Relaxed surfaces of RbCsZn8Sb2Te6O32 (P-1)

Miller indices refer to the conventional cell with roughly a = 10.5 Å, b = 6.1 Å, c = 10.9 Å, alpha = 73.7°, beta = 90.6°, gamma = 90.0°. A slab's termination, or an adsorbate's site, needn't be the most stable one. Unless it was free, the lattice is the bulk crystal's, which may come from another functional.

A (100) slab (2 Cs, 64 O, 2 Rb, 4 Sb, 12 Te and 16 Zn atoms), relaxed in r2SCAN:
100
Lattice="10.9097 0 0 -3.4241 11.7368 0 0 0 26.9276" pbc="T T F"
Cs 4.638 2.882 8.489
O 8.658 0.973 8.741
O 7.786 3.83 8.742
O 6.93 6.819 8.739
O 6.1 9.717 8.735
O 0.245 0.074 9.521
O -1.477 5.927 9.502
O -0.582 3.027 9.565
O -2.304 8.873 9.563
Zn 0.176 4.833 9.916
Te 7.665 5.427 9.928
Zn -0.685 7.752 9.904
Zn -1.549 10.702 9.922
Te 5.95 11.285 9.921
O 2.744 0.825 10.001
Zn 0.992 1.875 9.978
Te 8.555 2.493 9.993
O 1.965 3.732 10.023
O 0.998 6.655 10.003
Te 6.827 8.363 9.976
O 0.199 9.62 10.026
O 5.944 4.895 10.487
O 4.239 10.803 10.505
O 6.818 2.002 10.576
O 5.121 7.858 10.594
O 9.301 1.11 11.225
O 8.418 4.072 11.227
O 7.575 6.95 11.224
O 6.715 9.946 11.219
O 4.041 2.817 11.595
O 3.195 5.658 11.605
O 2.3 8.684 11.617
O 1.477 11.526 11.608
Zn 6.868 0.388 11.876
Sb 3.259 0.949 11.881
Zn 6.059 3.375 11.947
Te 2.375 3.878 11.886
Zn 5.161 6.267 11.875
Sb 1.542 6.818 11.854
Zn 4.285 9.232 11.855
Te 0.645 9.742 11.866
O 0.716 4.916 12.04
O -1.011 10.816 12.044
O 1.543 2.094 12.056
O -0.177 7.96 12.052
O 6.55 1.895 13.209
O 5.77 4.887 13.167
O 4.792 7.776 13.204
O 4.033 10.721 13.153
Rb 0 0 13.464
Rb -1.712 5.868 13.464
O 2.694 3.961 13.724
O 0.935 9.842 13.719
O 3.452 1.016 13.775
O 1.715 6.85 13.761
O 8.497 0.921 14.884
O 7.662 3.777 14.875
O 6.77 6.82 14.887
O 5.943 9.643 14.872
Te 5.111 7.858 15.042
Zn 1.426 8.362 14.98
Sb 4.226 10.788 15.047
Te 6.841 1.995 15.062
Zn 3.2 2.504 15.072
Sb 5.944 4.919 15.074
Zn 2.325 5.47 15.052
Zn 0.618 11.349 15.052
O 6.008 0.211 15.319
O 5.185 3.052 15.31
O 4.291 6.079 15.322
O 3.445 8.92 15.333
O 0.77 1.791 15.708
O -0.09 4.787 15.703
O -0.933 7.665 15.7
O -1.815 10.627 15.703
O 2.365 3.878 16.333
O 3.247 0.934 16.423
O 1.541 6.842 16.44
O 0.668 9.735 16.352
O 7.287 2.116 16.902
O 6.488 5.082 16.924
O 5.521 8.004 16.905
Te -1.069 9.244 16.935
Zn 6.493 9.862 16.949
O 4.742 10.912 16.926
Te 1.535 0.452 17.007
Zn 9.034 1.035 17.005
Te 0.659 3.374 16.952
Zn 8.171 3.985 17.024
Te -0.179 6.309 16.999
Zn 7.31 6.903 17.011
O 9.789 2.864 17.365
O 8.963 5.809 17.426
O 8.068 8.71 17.363
O 7.241 11.663 17.406
O 1.386 2.02 18.193
O 0.556 4.918 18.189
O -0.3 7.907 18.186
O -1.172 10.764 18.187
Cs 2.848 8.855 18.438

A (001) slab (2 Cs, 64 O, 2 Rb, 4 Sb, 12 Te and 16 Zn atoms), relaxed in r2SCAN:
100
Lattice="10.5483 0 0 0.002 12.2261 0 0 0 26.8524" pbc="T T F"
Cs 5.479 1.576 8.402
O 8.686 1.594 8.706
O 8.7 4.504 8.698
O 8.704 7.708 8.684
O 8.709 10.648 8.691
O 0.366 0.006 9.602
O 0.33 3.053 9.602
O 0.338 6.106 9.595
O 0.312 9.174 9.593
Zn 1.486 4.595 9.933
Sb 8.947 6.119 9.875
Zn 1.468 7.634 9.918
Te 8.966 9.167 9.928
Zn 1.486 10.697 9.918
Sb 8.978 12.216 9.896
O 3.022 0.018 10.036
Zn 1.478 1.527 9.97
Te 8.989 3.066 9.954
O 2.954 3.04 10.071
O 2.966 6.104 10.053
O 2.903 9.179 10.069
O 7.101 0.031 10.486
O 7.134 3.036 10.477
O 7.107 6.102 10.51
O 7.132 9.18 10.468
O 9.242 1.564 11.244
O 9.236 4.538 11.24
O 9.231 7.684 11.226
O 9.231 10.669 11.234
O 4.713 1.549 11.613
O 4.703 4.559 11.619
O 4.693 7.668 11.615
O 4.699 10.677 11.624
Zn 6.879 4.591 11.744
Zn 6.875 7.641 11.719
Zn 6.87 10.704 11.714
Zn 6.976 1.522 11.815
Te 3.474 0.001 11.857
Te 3.417 3.06 11.903
Te 3.467 6.113 11.852
Te 3.403 9.166 11.876
O 2.141 1.505 12.063
O 2.138 4.587 12.063
O 2.134 7.622 12.062
O 2.143 10.739 12.059
O 6.885 3.059 13.138
O 6.855 9.176 13.119
O 6.848 6.119 13.158
O 6.845 12.212 13.15
Rb 0 0 13.426
Rb 0.001 6.113 13.426
O 3.706 0.014 13.702
O 3.696 3.05 13.733
O 3.703 6.107 13.694
O 3.666 9.167 13.715
O 8.408 1.487 14.793
O 8.416 4.604 14.791
O 8.412 7.639 14.79
O 8.409 10.721 14.79
Te 7.134 9.166 14.949
Te 7.147 3.061 14.977
Te 7.084 6.113 15
Zn 3.574 10.704 15.037
Te 7.076 12.225 14.996
Zn 3.68 1.522 15.138
Zn 3.675 4.585 15.133
Zn 3.671 7.636 15.108
O 5.852 1.549 15.229
O 5.857 4.558 15.237
O 5.848 7.667 15.233
O 5.838 10.677 15.24
O 1.32 1.557 15.618
O 1.319 4.542 15.626
O 1.315 7.688 15.613
O 1.308 10.662 15.608
O 3.444 6.124 16.343
O 3.418 3.046 16.384
O 3.416 9.191 16.375
O 3.449 12.195 16.366
O 7.647 3.047 16.783
O 7.585 6.122 16.799
O 7.597 9.186 16.781
O 7.529 12.208 16.817
Zn 9.065 1.529 16.934
Te 1.584 3.059 16.925
Zn 9.083 4.592 16.934
Zn 9.064 7.631 16.919
Te 1.561 9.16 16.898
Zn 9.072 10.699 16.882
Sb 1.573 0.01 16.956
Sb 1.604 6.108 16.977
O 10.239 3.052 17.259
O 10.212 6.12 17.257
O 10.22 9.173 17.25
O 10.185 12.22 17.25
O 1.864 10.632 18.146
O 1.841 1.578 18.161
O 1.847 4.518 18.168
O 1.851 7.722 18.155
Cs 5.071 10.65 18.451

A (10-1) slab (2 Cs, 64 O, 2 Rb, 4 Sb, 12 Te and 16 Zn atoms), relaxed in r2SCAN:
100
Lattice="6.113 0 0 3.0571 14.7772 0 0 0 33.0777" pbc="T T F"
O 4.604 9.308 8.149
O 7.613 9.311 8.151
O 6.111 6.946 8.437
O 3.05 6.972 8.374
Te 3.052 8.665 9.173
Te 6.108 8.651 9.232
Zn 1.528 5.883 9.326
Zn 4.576 5.888 9.329
O 6.106 4.821 9.964
O 3.054 4.864 9.96
O 3.056 10.23 10.238
O 6.105 10.226 10.288
O 4.56 7.959 10.351
O 7.657 7.967 10.356
O 1.459 2.626 10.811
O 4.645 2.612 10.825
Zn 7.647 10.816 11.396
Zn 4.572 10.871 11.393
Sb 3.049 3.649 11.483
Te 6.113 3.7 11.51
O 1.485 4.773 12.28
O 4.622 4.778 12.274
O 3.041 11.759 12.39
O 6.121 11.786 12.449
Rb 3.054 7.19 12.787
Cs 7.674 14.763 12.843
O 3.069 2.739 13.216
O 6.1 2.741 13.176
O 4.63 9.76 13.288
O 7.591 9.751 13.301
Sb 3.056 10.824 14.096
Te 6.109 10.797 14.079
Zn 1.53 3.503 14.242
Zn 4.58 3.587 14.24
O 4.631 11.909 14.791
O 7.591 11.917 14.791
O 3.047 4.535 15.221
O 6.119 4.536 15.19
O 1.549 6.807 15.282
O 4.559 6.805 15.284
O 3.061 9.657 15.606
O 6.106 9.734 15.622
O 1.501 1.921 15.696
O 4.609 1.914 15.68
O 6.12 14.409 15.715
O 3.049 14.365 15.791
Te 3.053 6.017 16.348
Te 6.112 6.043 16.276
Zn 4.602 13.142 16.448
Zn 7.624 13.135 16.494
Zn 4.564 8.864 16.63
Zn 7.655 8.871 16.584
Te 3.056 1.211 16.73
Te 6.111 1.186 16.802
O 6.118 7.64 17.286
O 1.5 5.314 17.398
O 4.608 5.307 17.382
O 3.046 7.596 17.363
O 3.06 12.271 17.456
O 6.106 12.349 17.472
O 1.55 0.423 17.794
O 4.56 0.421 17.796
O 3.062 2.693 17.856
O 6.104 2.692 17.888
O 4.535 10.097 18.287
O 7.688 10.088 18.286
Zn 1.53 3.641 18.838
Zn 4.579 3.725 18.836
Te 3.057 11.208 18.998
Sb 6.11 11.182 18.981
O 4.536 12.245 19.789
O 7.688 12.255 19.777
O 3.04 4.489 19.862
O 6.122 4.487 19.902
Cs 7.605 7.242 20.234
Rb 3.056 0.038 20.29
O 3.046 10.219 20.629
O 6.125 10.246 20.688
O 1.487 2.45 20.804
O 4.624 2.455 20.797
Te 6.109 3.528 21.567
Sb 3.06 3.579 21.594
Zn 4.594 11.134 21.685
Zn 7.633 11.189 21.682
O 1.464 4.616 22.252
O 4.65 4.602 22.266
O 4.606 14.046 22.726
O 7.622 14.038 22.722
O 3.062 11.779 22.79
O 6.11 11.776 22.84
O 3.055 2.364 23.118
O 6.116 2.407 23.114
Zn 1.534 1.34 23.749
Zn 4.581 1.345 23.752
Te 3.058 13.354 23.846
Te 6.114 13.341 23.905
O 6.112 0.282 24.64
O 3.059 0.256 24.704
O 4.563 12.698 24.929
O 7.666 12.694 24.926

A (101) slab (2 Cs, 64 O, 2 Rb, 4 Sb, 12 Te and 16 Zn atoms), relaxed in r2SCAN:
100
Lattice="6.113 0 0 3.0537 14.9512 0 0 0 32.9602" pbc="T T F"
O 1.592 1.947 8.139
O 4.514 1.949 8.142
O 3.049 14.455 8.385
O 6.108 14.497 8.372
Sb 6.11 1.294 9.14
Te 3.052 1.264 9.199
Zn 4.574 13.536 9.257
Zn 7.641 13.532 9.255
O 3.054 12.358 9.952
O 6.107 12.402 9.958
O 1.564 0.558 10.342
O 4.542 0.566 10.346
O 3.048 2.862 10.289
O 6.114 2.884 10.306
O 4.606 10.207 10.831
O 7.611 10.22 10.82
Zn 4.585 3.416 11.309
Zn 1.521 3.469 11.303
Te 3.05 11.259 11.472
Te 6.112 11.322 11.495
O 4.56 12.383 12.221
O 7.659 12.38 12.228
O 3.062 4.422 12.436
O 6.107 4.487 12.464
Rb 3.05 14.828 12.731
Cs 4.618 7.561 12.869
O 3.062 10.333 13.112
O 6.101 10.407 13.156
O 1.506 2.462 13.331
O 4.606 2.458 13.328
Te 3.057 3.498 14.071
Te 6.112 3.559 14.087
Zn 7.658 11.139 14.321
Zn 4.565 11.193 14.325
O 1.551 4.618 14.775
O 4.56 4.631 14.768
O 3.047 12.205 15.079
O 6.115 12.174 15.168
O 4.63 14.507 15.251
O 7.592 14.52 15.263
O 3.064 2.441 15.598
O 6.105 2.477 15.598
O 3.068 7.183 15.643
O 4.533 9.513 15.594
O 7.689 9.514 15.605
O 6.095 7.13 15.654
Sb 3.052 13.682 16.289
Te 6.113 13.698 16.255
Zn 1.524 6.063 16.361
Zn 4.586 6.058 16.442
Zn 1.525 1.471 16.518
Zn 4.588 1.466 16.6
Te 3.052 8.781 16.705
Sb 6.113 8.798 16.671
O 3.043 0.345 17.318
O 6.13 0.399 17.306
O 3.048 5.087 17.362
O 6.119 5.051 17.362
O 4.632 12.967 17.366
O 7.589 12.966 17.355
O 4.535 7.973 17.709
O 7.686 7.959 17.698
O 3.05 10.306 17.792
O 6.118 10.275 17.882
O 1.551 2.897 18.193
O 4.56 2.91 18.185
Zn 4.6 11.287 18.635
Zn 7.62 11.341 18.639
Te 3.055 4.03 18.889
Te 6.112 3.969 18.873
O 1.505 5.07 19.633
O 4.606 5.066 19.629
O 3.064 12.073 19.804
O 6.103 12.147 19.848
Cs 4.547 14.919 20.091
Rb 6.115 7.652 20.229
O 6.118 3.042 20.496
O 3.05 3.107 20.524
O 4.605 10.097 20.739
O 7.619 10.099 20.732
Te 3.054 11.158 21.465
Te 6.115 11.221 21.488
Zn 1.526 4.112 21.652
Zn 4.59 4.06 21.657
O 4.559 12.273 22.129
O 7.667 12.259 22.14
O 1.57 6.963 22.614
O 4.547 6.971 22.618
O 6.11 4.644 22.654
O 3.063 4.666 22.672
O 3.058 10.078 23.003
O 6.111 10.121 23.009
Zn 4.591 8.944 23.704
Zn 7.637 8.948 23.705
Sb 6.114 6.235 23.82
Te 3.059 6.265 23.761
O 3.057 7.982 24.588
O 6.116 8.025 24.575
O 1.598 5.579 24.818
O 4.519 5.582 24.821
